Relaxed structures from a DFT study of these cases:
- the etch step (*O)(*Si)(*SiH)SiH + H(g) → (*O)(*SiH)SiH2 + *Si• (H• breaking the Si-Si back bond; O inserted in one of its back bonds) on Si(100)-(2×1), with one H on each dimer atom
- the etch step H(g) → H (on the site's neighbour Si), with none of the surface's bonds parted (the first reaction of H• near the Si-Si back bond of (*O)(*Si)(*SiH)SiH; O inserted in one of its back bonds) on Si(100)-(2×1), with one H on each dimer atom

They can include metastable forms, forms that only their symmetry keeps from distorting, and reference structures, such as a clean host or a free molecule. Many lattices were held, and may come from another functional. Learned potentials proposed many of the starting structures, and made any amorphous part.

A slab (25 H, 1 O and 56 Si atoms, net moment 1 μB), relaxed in r2SCAN+rVV10 with the first 32 atoms held:
82
Lattice="10.8715 0 0 0 10.8715 0 0 0 25" pbc="T T F"
H 0.806 0.806 6.005
H 6.239 0.804 6
H 1.912 1.912 6.005
H 7.35 1.914 6
H 3.524 3.524 6.005
H 8.957 3.522 6
H 4.63 4.63 6.005
H 10.068 4.632 6
H 0.804 6.239 6
H 6.242 6.242 6.005
H 7.348 7.348 6.005
H 1.914 7.35 6
H 3.522 8.957 6
H 8.959 8.959 6.005
H 4.632 10.068 6
H 10.066 10.066 6.005
Si 0 0 6.928
Si 5.436 0 6.928
Si 2.718 2.718 6.928
Si 8.154 2.718 6.928
Si 0 5.436 6.928
Si 5.436 5.436 6.928
Si 2.718 8.154 6.928
Si 8.154 8.154 6.928
Si 4.077 1.359 8.287
Si 9.513 1.359 8.287
Si 1.359 4.077 8.287
Si 6.795 4.077 8.287
Si 4.077 6.795 8.287
Si 9.513 6.795 8.287
Si 1.359 9.513 8.287
Si 6.795 9.513 8.287
Si 8.127 0.024 9.637
Si 10.857 2.738 9.637
Si 8.162 5.416 9.643
Si 2.7 5.452 9.637
Si 0.033 8.119 9.636
Si 5.415 8.176 9.637
Si 2.737 10.86 9.649
Si 5.451 2.706 9.654
Si 1.371 1.384 10.939
Si 4.076 4.101 10.949
Si 6.776 6.797 10.935
Si 9.519 9.505 10.889
Si 6.782 1.353 11.078
Si 9.505 4.067 11.054
Si 1.366 6.769 11.074
Si 4.084 9.511 11.068
Si 8.167 8.154 12.213
Si 0.004 10.858 12.202
Si 2.726 2.755 12.284
Si 5.428 5.449 12.282
Si 2.736 8.137 12.442
Si 8.158 2.708 12.451
Si 10.857 5.412 12.457
Si 5.431 10.861 12.489
Si 9.542 1.217 13.677
Si 4.005 1.433 13.742
Si 6.759 4.151 13.715
Si 9.459 6.868 13.689
Si 6.898 9.431 13.706
Si 1.299 9.573 13.675
Si 1.281 3.91 13.757
Si 4.091 6.899 14.03
Si 2.197 0.477 14.927
Si 0.414 2.09 14.926
Si 7.712 5.928 14.932
Si 10.394 8.647 14.908
Si 8.669 10.326 14.925
Si 5.087 3.116 14.987
O 2.051 4.686 15
Si 6.075 7.669 14.991
H 3.176 7.51 15.128
Si 3.638 4.977 15.326
H 2.563 0.082 16.319
H 0.047 2.506 16.311
H 5.599 2.63 16.304
H 8.104 5.542 16.319
H 10.778 8.259 16.297
H 8.301 10.721 16.317
H 5.801 8.072 16.402
H 3.726 5.415 16.746

A slab (25 H, 1 O and 56 Si atoms, net moment 1 μB), relaxed in r2SCAN+rVV10 with the first 32 atoms held:
82
Lattice="10.8715 0 0 0 10.8715 0 0 0 25" pbc="T T F"
H 0.806 0.806 6.005
H 6.239 0.804 6
H 1.912 1.912 6.005
H 7.35 1.914 6
H 3.524 3.524 6.005
H 8.957 3.522 6
H 4.63 4.63 6.005
H 10.068 4.632 6
H 0.804 6.239 6
H 6.242 6.242 6.005
H 7.348 7.348 6.005
H 1.914 7.35 6
H 3.522 8.957 6
H 8.959 8.959 6.005
H 4.632 10.068 6
H 10.066 10.066 6.005
Si 0 0 6.928
Si 5.436 0 6.928
Si 2.718 2.718 6.928
Si 8.154 2.718 6.928
Si 0 5.436 6.928
Si 5.436 5.436 6.928
Si 2.718 8.154 6.928
Si 8.154 8.154 6.928
Si 4.077 1.359 8.287
Si 9.513 1.359 8.287
Si 1.359 4.077 8.287
Si 6.795 4.077 8.287
Si 4.077 6.795 8.287
Si 9.513 6.795 8.287
Si 1.359 9.513 8.287
Si 6.795 9.513 8.287
Si 8.13 0.018 9.638
Si 5.442 2.719 9.644
Si 10.854 2.734 9.637
Si 8.164 5.411 9.622
Si 2.707 5.457 9.648
Si 0.049 8.114 9.649
Si 5.405 8.182 9.646
Si 2.733 10.853 9.651
Si 1.362 1.371 10.939
Si 6.782 6.78 10.9
Si 9.517 9.492 10.894
Si 6.775 1.364 11.048
Si 4.085 4.107 10.958
Si 9.486 4.061 11.036
Si 1.404 6.786 11.111
Si 4.066 9.516 11.096
Si 8.132 8.138 12.199
Si 0.006 10.835 12.215
Si 2.706 2.76 12.269
Si 5.474 5.449 12.288
Si 8.152 2.682 12.442
Si 10.83 5.425 12.411
Si 5.398 0.052 12.467
Si 2.775 8.144 12.56
Si 6.866 9.484 13.598
Si 9.516 1.184 13.673
Si 1.213 3.903 13.692
Si 6.777 4.115 13.718
Si 9.454 6.878 13.663
Si 1.29 9.585 13.738
Si 3.982 1.488 13.767
Si 4.316 6.779 13.842
Si 0.371 2.103 14.916
O 1.953 4.737 14.905
Si 10.351 8.648 14.922
Si 8.601 10.298 14.916
Si 2.176 0.52 14.955
Si 5.025 3.218 15.009
Si 7.854 5.798 14.958
Si 3.508 5.089 15.279
Si 6 7.162 15.496
H 8.419 5.268 16.234
H 6.218 8.468 16.172
H 10.869 2.559 16.287
H 5.506 2.729 16.336
H 10.697 8.243 16.316
H 8.215 10.712 16.297
H 2.537 0.149 16.355
H 5.466 6.309 16.616
H 3.459 5.506 16.701

A slab (25 H, 1 O and 56 Si atoms, net moment 1 μB), relaxed in r2SCAN+rVV10 with the first 32 atoms held:
82
Lattice="10.8715 0 0 0 10.8715 0 0 0 22.5" pbc="T T F"
H 0.806 0.806 6.005
H 6.239 0.804 6
H 1.912 1.912 6.005
H 7.35 1.914 6
H 3.524 3.524 6.005
H 8.957 3.522 6
H 4.63 4.63 6.005
H 10.068 4.632 6
H 0.804 6.239 6
H 6.242 6.242 6.005
H 7.348 7.348 6.005
H 1.914 7.35 6
H 3.522 8.957 6
H 8.959 8.959 6.005
H 4.632 10.068 6
H 10.066 10.066 6.005
Si 0 0 6.928
Si 5.436 0 6.928
Si 2.718 2.718 6.928
Si 8.154 2.718 6.928
Si 0 5.436 6.928
Si 5.436 5.436 6.928
Si 2.718 8.154 6.928
Si 8.154 8.154 6.928
Si 4.077 1.359 8.287
Si 9.513 1.359 8.287
Si 1.359 4.077 8.287
Si 6.795 4.077 8.287
Si 4.077 6.795 8.287
Si 9.513 6.795 8.287
Si 1.359 9.513 8.287
Si 6.795 9.513 8.287
Si 8.128 0.024 9.641
Si 5.457 2.695 9.641
Si 10.856 2.739 9.644
Si 8.18 5.411 9.643
Si 2.691 5.459 9.642
Si 0.024 8.126 9.64
Si 5.417 8.164 9.642
Si 2.735 10.865 9.636
Si 1.366 1.372 10.936
Si 4.068 4.072 10.913
Si 6.786 6.773 10.929
Si 9.506 9.503 10.906
Si 4.075 9.519 11.046
Si 6.79 1.359 11.08
Si 9.522 4.075 11.078
Si 1.354 6.789 11.084
Si 8.148 8.144 12.227
Si 10.865 10.866 12.214
Si 2.734 2.736 12.266
Si 5.409 5.411 12.252
Si 2.706 8.188 12.445
Si 8.155 2.725 12.469
Si 10.869 5.431 12.498
Si 5.43 10.849 12.462
Si 4.219 6.851 13.627
Si 9.572 1.267 13.694
Si 4.008 1.397 13.719
Si 6.719 4.14 13.728
Si 9.426 6.869 13.725
Si 6.878 9.439 13.712
Si 1.269 9.589 13.709
Si 1.394 3.971 13.758
O 2.361 4.798 14.833
Si 2.197 0.491 14.938
Si 0.465 2.163 14.94
Si 7.635 5.944 14.943
Si 5.955 7.665 14.945
Si 10.356 8.661 14.933
Si 8.658 10.366 14.928
Si 5.172 2.956 15.036
Si 3.473 4.311 15.962
H 5.858 2.272 16.175
H 2.571 0.106 16.331
H 0.069 2.533 16.331
H 8.01 5.569 16.338
H 5.558 8.051 16.33
H 10.741 8.291 16.326
H 8.281 10.757 16.318
H 3.998 5.525 16.634
H 2.771 3.477 16.977
